Relaxed structures from a DFT study of these cases:
- MoCl5 adsorbed on a full inhibitor layer of tris(dimethylamino)(methyl)silane (bound by SiMe(NMe2)3 → SiC5H15N2* + C2H6N*; 1.3 per nm²) on bare Mo(110)
- the reaction MoCl5 → MoCl4* + Cl* at a full inhibitor layer of tris(dimethylamino)(methyl)silane (bound by SiMe(NMe2)3 → SiC5H15N2* + C2H6N*; 1.3 per nm²) on bare Mo(110)
- MoCl5 adsorbed on a full inhibitor layer of tris(dimethylamino)(methyl)silane (bound by SiMe(NMe2)3 → SiC5H15N2* + C2H6N*; 1.3 per nm²), less one molecule per cell, on bare Mo(110)
- the reaction MoCl5 → MoCl4* + Cl* at a full inhibitor layer of tris(dimethylamino)(methyl)silane (bound by SiMe(NMe2)3 → SiC5H15N2* + C2H6N*; 1.3 per nm²), less one molecule per cell, on bare Mo(110)

They can include metastable forms and reference structures, such as a clean host or a free molecule. Learned potentials proposed many of the starting structures, and made any amorphous part.

A slab (C7Cl5H21Mo89N3Si, net moment 0.5 μB), relaxed in r2SCAN+rVV10 with the first 44 atoms held:
126
Lattice="12.9631 0 0 -6.1003 11.8623 0 0 0 25" pbc="T T F"
Mo 6.482 0 6
Mo 9.15 0.539 6
Mo 11.819 1.078 6
Mo 1.525 1.618 6
Mo 4.194 2.157 6
Mo 6.863 2.696 6
Mo 9.532 3.235 6
Mo -0.762 3.774 6
Mo 1.906 4.314 6
Mo 4.575 4.853 6
Mo 7.244 5.392 6
Mo -3.05 5.931 6
Mo -0.381 6.47 6
Mo 2.288 7.01 6
Mo 4.957 7.549 6
Mo 7.625 8.088 6
Mo -2.669 8.627 6
Mo 0 9.166 6
Mo 2.669 9.706 6
Mo 5.338 10.245 6
Mo -4.957 10.784 6
Mo -2.288 11.323 6
Mo 0 0 8.223
Mo 2.669 0.539 8.223
Mo 5.338 1.078 8.223
Mo 8.007 1.618 8.223
Mo 10.676 2.157 8.223
Mo 0.381 2.696 8.223
Mo 3.05 3.235 8.223
Mo 5.719 3.774 8.223
Mo 8.388 4.314 8.223
Mo -1.906 4.853 8.223
Mo 0.763 5.392 8.223
Mo 3.431 5.931 8.223
Mo 6.1 6.47 8.223
Mo 8.769 7.01 8.223
Mo -1.525 7.549 8.223
Mo 1.144 8.088 8.223
Mo 3.813 8.627 8.223
Mo 6.482 9.166 8.223
Mo -3.813 9.706 8.223
Mo -1.144 10.245 8.223
Mo 1.525 10.784 8.223
Mo 4.194 11.323 8.223
Mo 6.862 2.682 10.443
Mo 1.917 4.313 10.444
Mo -3.041 5.948 10.449
Mo 2.291 7.016 10.434
Mo 4.942 7.551 10.447
Mo -4.952 10.777 10.43
Mo 9.17 0.549 10.467
Mo 11.81 1.097 10.471
Mo 1.531 1.608 10.47
Mo 4.197 2.143 10.473
Mo 9.523 3.248 10.461
Mo -0.796 3.78 10.457
Mo 4.576 4.854 10.465
Mo 7.253 5.402 10.482
Mo -0.363 6.471 10.458
Mo 7.613 8.069 10.453
Mo -2.672 8.631 10.467
Mo -0.016 9.16 10.457
Mo 2.658 9.699 10.462
Mo 5.354 10.25 10.455
Mo -2.287 11.326 10.463
Mo 0.367 11.841 10.456
Mo 8.365 4.292 12.527
Mo 0.775 5.428 12.541
Mo 6.456 9.15 12.547
Mo -3.822 9.666 12.525
Mo 2.693 0.53 12.611
Mo 5.336 1.084 12.579
Mo 7.952 1.605 12.56
Mo 0.403 2.745 12.609
Mo 5.689 3.753 12.595
Mo -1.873 4.885 12.619
Mo 3.49 5.939 12.572
Mo -1.558 7.561 12.622
Mo 3.826 8.613 12.579
Mo 1.518 10.779 12.554
Mo 4.158 11.303 12.64
Mo 6.865 11.85 12.642
Mo 3.077 3.276 12.665
Mo 6.12 6.432 12.695
Mo 8.731 7.055 12.696
Mo 1.205 8.067 12.707
Mo 10.693 2.15 12.768
Mo -1.131 10.224 12.755
N 7.437 6.723 14.434
Mo -0.521 1.657 14.771
Cl 1.582 3.118 14.818
H 7.916 4.653 14.755
Si -0.615 8.444 14.838
H 6.92 8.785 14.764
Cl -4.89 11.729 14.814
Cl 10.181 0.577 14.889
Cl 10.93 3.71 14.877
H 1.218 10.995 14.945
H 0.375 5.893 14.957
N 1.133 7.888 15.004
N -0.782 10.257 15.053
H 2.144 6.045 15.2
C 7.716 5.582 15.317
C 7.169 7.864 15.319
C 1.168 6.479 15.445
H 2.38 9.572 15.407
H 6.112 0.291 15.49
H -2.835 10.028 15.521
C 0.31 11.102 15.551
H 3.113 8.003 15.678
H -2.208 11.672 15.679
C 2.184 8.574 15.782
C -1.979 10.617 15.843
H 8.59 5.779 15.949
H 8.047 8.113 15.931
H 6.854 5.355 15.958
H 6.326 7.65 15.987
H -1.457 6.588 16.262
C -1.475 7.676 16.336
H -2.521 7.978 16.376
H 1.009 6.39 16.527
H 0.565 10.864 16.592
H 1.922 8.618 16.847
H -1.806 10.447 16.912
Cl -0.449 1.768 17.174
H -0.994 7.966 17.278

A slab (C7H21Mo88N3Si), relaxed in r2SCAN+rVV10 with the first 44 atoms held:
120
Lattice="12.9631 0 0 -6.1003 11.8623 0 0 0 25" pbc="T T F"
Mo 6.482 0 6
Mo 9.15 0.539 6
Mo 11.819 1.078 6
Mo 1.525 1.618 6
Mo 4.194 2.157 6
Mo 6.863 2.696 6
Mo 9.532 3.235 6
Mo -0.762 3.774 6
Mo 1.906 4.314 6
Mo 4.575 4.853 6
Mo 7.244 5.392 6
Mo -3.05 5.931 6
Mo -0.381 6.47 6
Mo 2.288 7.01 6
Mo 4.957 7.549 6
Mo 7.625 8.088 6
Mo -2.669 8.627 6
Mo 0 9.166 6
Mo 2.669 9.706 6
Mo 5.338 10.245 6
Mo -4.957 10.784 6
Mo -2.288 11.323 6
Mo 0 0 8.223
Mo 2.669 0.539 8.223
Mo 5.338 1.078 8.223
Mo 8.007 1.618 8.223
Mo 10.676 2.157 8.223
Mo 0.381 2.696 8.223
Mo 3.05 3.235 8.223
Mo 5.719 3.774 8.223
Mo 8.388 4.314 8.223
Mo -1.906 4.853 8.223
Mo 0.763 5.392 8.223
Mo 3.431 5.931 8.223
Mo 6.1 6.47 8.223
Mo 8.769 7.01 8.223
Mo -1.525 7.549 8.223
Mo 1.144 8.088 8.223
Mo 3.813 8.627 8.223
Mo 6.482 9.166 8.223
Mo -3.813 9.706 8.223
Mo -1.144 10.245 8.223
Mo 1.525 10.784 8.223
Mo 4.194 11.323 8.223
Mo 6.863 2.693 10.446
Mo -4.958 10.789 10.45
Mo 9.155 0.539 10.452
Mo 11.817 1.087 10.468
Mo 1.53 1.617 10.461
Mo 4.196 2.153 10.462
Mo 9.529 3.237 10.458
Mo -0.762 3.776 10.457
Mo 1.91 4.31 10.465
Mo 4.577 4.866 10.466
Mo 7.253 5.407 10.473
Mo -3.038 5.936 10.451
Mo -0.36 6.471 10.456
Mo 2.287 7.009 10.453
Mo 4.942 7.548 10.461
Mo 7.619 8.074 10.47
Mo -2.675 8.634 10.46
Mo -0.014 9.153 10.458
Mo 2.651 9.692 10.474
Mo 5.342 10.248 10.458
Mo -2.284 11.325 10.452
Mo 0.369 11.845 10.466
Mo 0.004 0.024 12.588
Mo 2.662 0.555 12.59
Mo 5.34 1.092 12.581
Mo 8.003 1.603 12.592
Mo 10.685 2.149 12.595
Mo 0.375 2.689 12.614
Mo 3.05 3.235 12.591
Mo 5.721 3.755 12.592
Mo 8.399 4.288 12.565
Mo -1.904 4.856 12.593
Mo 0.749 5.378 12.565
Mo 3.472 5.926 12.594
Mo -1.555 7.541 12.605
Mo 3.815 8.614 12.575
Mo 6.467 9.197 12.57
Mo -3.823 9.715 12.554
Mo 1.533 10.795 12.561
Mo 4.191 11.337 12.598
Mo 6.126 6.426 12.689
Mo 8.742 7.046 12.71
Mo 1.169 8.08 12.739
Mo -1.144 10.259 12.743
N 7.429 6.728 14.446
H 7.935 4.663 14.774
Si -0.717 8.417 14.835
H 6.944 8.793 14.791
N 1.085 8.059 15.039
N -1.14 10.2 15.049
H 0.602 5.984 15.154
H -3.19 9.641 15.168
C 7.68 5.582 15.329
C 7.129 7.853 15.338
H 2.06 9.931 15.293
H 0.692 11.253 15.281
H 2.316 6.384 15.395
H -2.856 11.367 15.418
C 1.291 6.708 15.603
C -2.494 10.355 15.622
H 5.351 0.296 15.693
H 3.034 8.521 15.659
C 2.026 8.944 15.744
C -0.283 11.168 15.753
H 6.788 5.333 15.92
H 6.241 7.642 15.947
H 8.514 5.791 16.011
H 7.972 8.062 16.013
H -1.336 6.51 16.321
C -1.502 7.587 16.349
H -2.581 7.743 16.344
H 1.128 6.706 16.689
H -2.483 10.19 16.708
H 1.77 9.028 16.809
H -0.165 10.899 16.812
H -1.099 7.979 17.29

A slab (C7Cl5H21Mo89N3Si), relaxed in r2SCAN+rVV10 with the first 44 atoms held:
126
Lattice="12.9631 0 0 -6.1003 11.8623 0 0 0 25" pbc="T T F"
Mo 6.482 0 6
Mo 9.15 0.539 6
Mo 11.819 1.078 6
Mo 1.525 1.618 6
Mo 4.194 2.157 6
Mo 6.863 2.696 6
Mo 9.532 3.235 6
Mo -0.762 3.774 6
Mo 1.906 4.314 6
Mo 4.575 4.853 6
Mo 7.244 5.392 6
Mo -3.05 5.931 6
Mo -0.381 6.47 6
Mo 2.288 7.01 6
Mo 4.957 7.549 6
Mo 7.625 8.088 6
Mo -2.669 8.627 6
Mo 0 9.166 6
Mo 2.669 9.706 6
Mo 5.338 10.245 6
Mo -4.957 10.784 6
Mo -2.288 11.323 6
Mo 0 0 8.223
Mo 2.669 0.539 8.223
Mo 5.338 1.078 8.223
Mo 8.007 1.618 8.223
Mo 10.676 2.157 8.223
Mo 0.381 2.696 8.223
Mo 3.05 3.235 8.223
Mo 5.719 3.774 8.223
Mo 8.388 4.314 8.223
Mo -1.906 4.853 8.223
Mo 0.763 5.392 8.223
Mo 3.431 5.931 8.223
Mo 6.1 6.47 8.223
Mo 8.769 7.01 8.223
Mo -1.525 7.549 8.223
Mo 1.144 8.088 8.223
Mo 3.813 8.627 8.223
Mo 6.482 9.166 8.223
Mo -3.813 9.706 8.223
Mo -1.144 10.245 8.223
Mo 1.525 10.784 8.223
Mo 4.194 11.323 8.223
Mo 9.514 3.254 10.443
Mo -0.781 3.773 10.445
Mo 1.909 4.329 10.442
Mo -3.05 5.948 10.438
Mo 2.285 7 10.446
Mo 4.941 7.549 10.449
Mo -4.94 10.778 10.436
Mo 0.385 11.838 10.446
Mo 9.144 0.553 10.455
Mo 11.838 1.081 10.466
Mo 1.545 1.595 10.462
Mo 4.194 2.152 10.46
Mo 6.862 2.691 10.463
Mo 4.583 4.869 10.455
Mo 7.254 5.43 10.461
Mo -0.365 6.459 10.466
Mo 7.614 8.075 10.477
Mo -2.672 8.629 10.465
Mo -0.007 9.144 10.458
Mo 2.653 9.693 10.46
Mo 5.343 10.258 10.466
Mo -2.273 11.331 10.474
Mo 6.46 9.164 12.532
Mo 2.625 0.525 12.62
Mo 5.357 1.106 12.631
Mo 7.897 1.556 12.639
Mo 10.624 2.171 12.633
Mo 0.403 2.708 12.639
Mo 3.123 3.275 12.6
Mo 5.763 3.852 12.552
Mo 8.461 4.301 12.581
Mo -1.87 4.888 12.603
Mo 0.816 5.41 12.596
Mo 3.467 5.928 12.595
Mo -1.529 7.543 12.614
Mo 3.8 8.58 12.555
Mo -3.795 9.719 12.554
Mo 1.544 10.787 12.561
Mo 4.184 11.29 12.629
Mo 0.032 0.039 12.687
Mo 6.13 6.462 12.713
Mo 8.753 7.003 12.713
Mo -1.139 10.265 12.726
Mo 1.146 8.068 12.756
Cl 3.741 1.747 14.531
N 7.391 6.825 14.471
Mo -0.763 1.617 14.567
Cl 8.956 2.649 14.581
Cl -0.382 4.246 14.625
H 7.285 8.947 14.694
Si -0.653 8.434 14.844
Cl 5.614 11.083 14.792
H 7.458 4.752 14.928
N 1.183 8.345 15.042
H -3.242 9.306 14.966
H 1.821 10.384 15.017
N -1.29 10.138 15.074
C 7.191 8.025 15.289
H -3.182 11.058 15.325
C 7.453 5.716 15.437
H 3.066 9.2 15.398
H 1.065 6.26 15.468
C -2.702 10.094 15.513
H 0.298 11.486 15.52
H 2.681 6.959 15.563
C 2.008 9.447 15.551
C 1.623 7.138 15.78
H 6.211 8.013 15.782
C -0.596 11.079 15.983
H 6.575 5.732 16.096
H 8.356 5.789 16.058
H 7.964 8.105 16.067
H 4.842 0.054 16.202
H -2.422 7.476 16.296
C -1.332 7.494 16.339
H -0.996 6.458 16.354
H 1.841 9.614 16.623
H -2.786 9.869 16.584
Cl -0.094 1.766 16.838
H 1.493 7.279 16.86
H -0.342 10.594 16.933
H -1.033 7.968 17.281
